Relaxed crystal structures

ZnB3N3Te (P-3), relaxed in r2SCAN:
{"group": "P-3", "cell": {"a": 4.328, "c": 14.75}, "sites": [["Zn", "2d", "1/3", "2/3", 0.0638], ["Te", "2d", "1/3", "2/3", 0.8744], ["B", "6g", 0.3333, 0, 0.3832], ["N", "6g", 0.6667, 0, 0.3832]]}

Be3B7N7Te3 (P-3), relaxed in r2SCAN:
{"group": "P-3", "cell": {"a": 6.647, "c": 14.573}, "sites": [["Be", "6g", 0.3332, -0.0001, 0.0533], ["Te", "6g", 0.3332, -0.0002, 0.8811], ["B", "6g", 0.1905, 0.2381, 0.3817], ["B", "6g", 0.4762, 0.0952, 0.3816], ["B", "2d", "1/3", "2/3", 0.3823], ["N", "6g", 0.8095, 0.7619, 0.3814], ["N", "6g", 0.5238, 0.9047, 0.3822], ["N", "2d", "1/3", "2/3", 0.6189]]}

Be2B7N7Te2 (P3), relaxed in r2SCAN:
{"group": "P3", "cell": {"a": 6.638, "c": 18.018}, "sites": [["Be", "3d", 0.3334, -0.0001, 0.043], ["Be", "3d", 0.6668, 0.0001, 0.9569], ["Te", "3d", 0.3334, -0.0001, 0.9037], ["Te", "3d", 0.6668, 0.0001, 0.0962], ["B", "3d", 0.1905, 0.2381, 0.3087], ["B", "3d", 0.4762, 0.0952, 0.3087], ["B", "1b", "1/3", "2/3", 0.3093], ["N", "3d", 0.8095, 0.7619, 0.3085], ["N", "3d", 0.5238, 0.9047, 0.3092], ["N", "1c", "2/3", "1/3", 0.3083], ["N", "3d", 0.1905, 0.2381, 0.4999], ["N", "3d", 0.4762, 0.0952, 0.4999], ["N", "1b", "1/3", "2/3", 0.5], ["B", "3d", 0.8095, 0.7619, 0.5], ["B", "3d", 0.5238, 0.9048, 0.4999], ["B", "1c", "2/3", "1/3", 0.4999], ["B", "3d", 0.1904, 0.2381, 0.6909], ["B", "3d", 0.4762, 0.0952, 0.6912], ["B", "1b", "1/3", "2/3", 0.6914], ["N", "3d", 0.8096, 0.7619, 0.6907], ["N", "3d", 0.5238, 0.9048, 0.6914], ["N", "1c", "2/3", "1/3", 0.6915]]}

Be3B7N7Te3 (P-1), relaxed in r2SCAN:
{"group": "P-1", "cell": {"a": 6.647, "b": 6.647, "c": 14.665, "alpha": 91.43, "beta": 94.68, "gamma": 120}, "sites": [["Be", "2i", 0.3481, 0.0103, 0.0531], ["Be", "2i", 0.0147, 0.3435, 0.0535], ["Be", "2i", 0.6813, 0.677, 0.0533], ["Te", "2i", 0.3006, 0.9771, 0.8809], ["Te", "2i", 0.967, 0.3102, 0.8812], ["Te", "2i", 0.6337, 0.6439, 0.8811], ["B", "2i", 0.1579, 0.2153, 0.3821], ["B", "2i", 0.4434, 0.0723, 0.3814], ["B", "2i", 0.7292, 0.9295, 0.3816], ["B", "2i", 0.0149, 0.7866, 0.3816], ["B", "2i", 0.3007, 0.6438, 0.3821], ["B", "2i", 0.5863, 0.5009, 0.3816], ["B", "2i", 0.8722, 0.3581, 0.382], ["N", "2i", 0.7767, 0.7389, 0.3813], ["N", "2i", 0.491, 0.8818, 0.3814], ["N", "2i", 0.2053, 0.0247, 0.3814], ["N", "2i", 0.9199, 0.1677, 0.3822], ["N", "2i", 0.6339, 0.3104, 0.3814], ["N", "2i", 0.3484, 0.4534, 0.3823], ["N", "2i", 0.0627, 0.5962, 0.3822]]}

Be3B7N7Te3 (P-3), relaxed in r2SCAN:
{"group": "P-3", "cell": {"a": 6.648, "c": 28.749}, "sites": [["Te", "6g", 0.3333, 0, 0.0664], ["Be", "6g", 0.3333, -0.0001, 0.1537], ["Be", "6g", 0.6668, 0.0001, 0.0997], ["Te", "6g", 0.6668, 0.0001, 0.187], ["B", "6g", 0.1905, 0.2381, 0.3203], ["B", "6g", 0.4762, 0.0952, 0.3203], ["B", "2d", "1/3", "2/3", 0.3206], ["N", "6g", 0.8095, 0.7619, 0.3202], ["N", "6g", 0.5238, 0.9047, 0.3206], ["N", "2d", "1/3", "2/3", 0.68], ["N", "6g", 0.1905, 0.2381, 0.4401], ["N", "6g", 0.4762, 0.0952, 0.4401], ["N", "2d", "1/3", "2/3", 0.4401], ["B", "6g", 0.8095, 0.7619, 0.4401], ["B", "6g", 0.5238, 0.9048, 0.4401], ["B", "2d", "1/3", "2/3", 0.5599]]}

Be3B7N7Te3 (P1), relaxed in r2SCAN:
{"group": "P1", "cell": {"a": 4.301, "b": 5.037, "c": 51.276, "alpha": 91.4, "beta": 90, "gamma": 90}, "sites": [["Be", "1a", 0, 0.06, 0.0084], ["Te", "1a", 0.5, 0.2524, -0.0034], ["Be", "1a", 0.5001, 0.4862, 0.039], ["Te", "1a", 0.0001, 0.7373, 0.0412], ["Be", "1a", 0, 0.0027, 0.0815], ["Te", "1a", 0.5, 0.2478, 0.0804], ["Be", "1a", 0.5, 0.5119, 0.1208], ["Te", "1a", 0, 0.7557, 0.1213], ["Be", "1a", 0, 0.0226, 0.1613], ["Te", "1a", 0.5, 0.2661, 0.1611], ["Be", "1a", 0.5, 0.5324, 0.2012], ["Te", "1a", 0, 0.776, 0.2014], ["Be", "1a", 0, 0.0425, 0.2415], ["Te", "1a", 0.5, 0.2859, 0.2414], ["Be", "1a", 0.5, 0.5526, 0.2814], ["Te", "1a", 0, 0.7961, 0.2817], ["Be", "1a", -0.0001, 0.0621, 0.322], ["Te", "1a", 0.4999, 0.3057, 0.3215], ["Be", "1a", 0.4999, 0.5725, 0.3613], ["Te", "1a", -0.0001, 0.8181, 0.3623], ["Be", "1a", -0.0001, 0.0772, 0.4037], ["Te", "1a", 0.4999, 0.3273, 0.4016], ["Be", "1a", 0.4998, 0.6663, 0.4343], ["Te", "1a", -0.0001, 0.8647, 0.4462], ["B", "1a", 0.1567, -0.0133, 0.5199], ["B", "1a", 0.1566, 0.4866, 0.5199], ["B", "1a", 0.6569, 0.2366, 0.5198], ["B", "1a", 0.6568, 0.7367, 0.5199], ["N", "1a", 0.491, -0.0134, 0.5198], ["N", "1a", 0.4911, 0.4866, 0.5197], ["N", "1a", 0.991, 0.2367, 0.5199], ["N", "1a", 0.991, 0.7367, 0.52], ["N", "1a", 0.151, 0.0037, 0.5871], ["N", "1a", 0.151, 0.5037, 0.587], ["N", "1a", 0.651, 0.2537, 0.587], ["N", "1a", 0.651, 0.7537, 0.587], ["B", "1a", 0.4853, 0.0037, 0.5871], ["B", "1a", 0.4853, 0.5037, 0.5871], ["B", "1a", 0.9853, 0.2537, 0.587], ["B", "1a", 0.9853, 0.7537, 0.587], ["B", "1a", 0.1564, 0.0203, 0.6542], ["B", "1a", 0.1564, 0.5203, 0.6542], ["B", "1a", 0.6564, 0.2703, 0.6542], ["B", "1a", 0.6564, 0.7703, 0.6542], ["N", "1a", 0.4907, 0.0203, 0.6542], ["N", "1a", 0.4907, 0.5203, 0.6542], ["N", "1a", 0.9907, 0.2703, 0.6542], ["N", "1a", 0.9907, 0.7703, 0.6542], ["N", "1a", 0.1511, 0.0369, 0.7214], ["N", "1a", 0.1511, 0.5369, 0.7214], ["N", "1a", 0.6511, 0.2869, 0.7214], ["N", "1a", 0.6511, 0.7869, 0.7214], ["B", "1a", 0.4854, 0.0369, 0.7214], ["B", "1a", 0.4854, 0.5369, 0.7214], ["B", "1a", 0.9854, 0.2869, 0.7214], ["B", "1a", 0.9854, 0.7869, 0.7214], ["B", "1a", 0.1568, 0.0537, 0.7885], ["B", "1a", 0.1568, 0.5537, 0.7885], ["B", "1a", 0.6568, 0.3037, 0.7885], ["B", "1a", 0.6568, 0.8037, 0.7885], ["N", "1a", 0.4911, 0.0537, 0.7885], ["N", "1a", 0.4911, 0.5537, 0.7885], ["N", "1a", 0.9911, 0.3037, 0.7885], ["N", "1a", 0.9911, 0.8037, 0.7885], ["N", "1a", 0.1519, 0.0702, 0.8557], ["N", "1a", 0.1519, 0.5702, 0.8557], ["N", "1a", 0.6519, 0.3202, 0.8557], ["N", "1a", 0.6519, 0.8202, 0.8557], ["B", "1a", 0.4862, 0.0702, 0.8557], ["B", "1a", 0.4862, 0.5702, 0.8557], ["B", "1a", 0.9862, 0.3202, 0.8557], ["B", "1a", 0.9862, 0.8202, 0.8557], ["B", "1a", 0.1575, 0.087, 0.9229], ["B", "1a", 0.1576, 0.5869, 0.923], ["B", "1a", 0.6574, 0.337, 0.9229], ["B", "1a", 0.6574, 0.8369, 0.9229], ["N", "1a", 0.4918, 0.0868, 0.9227], ["N", "1a", 0.4918, 0.5869, 0.9228], ["N", "1a", 0.9918, 0.3369, 0.923], ["N", "1a", 0.9918, 0.837, 0.9231]]}
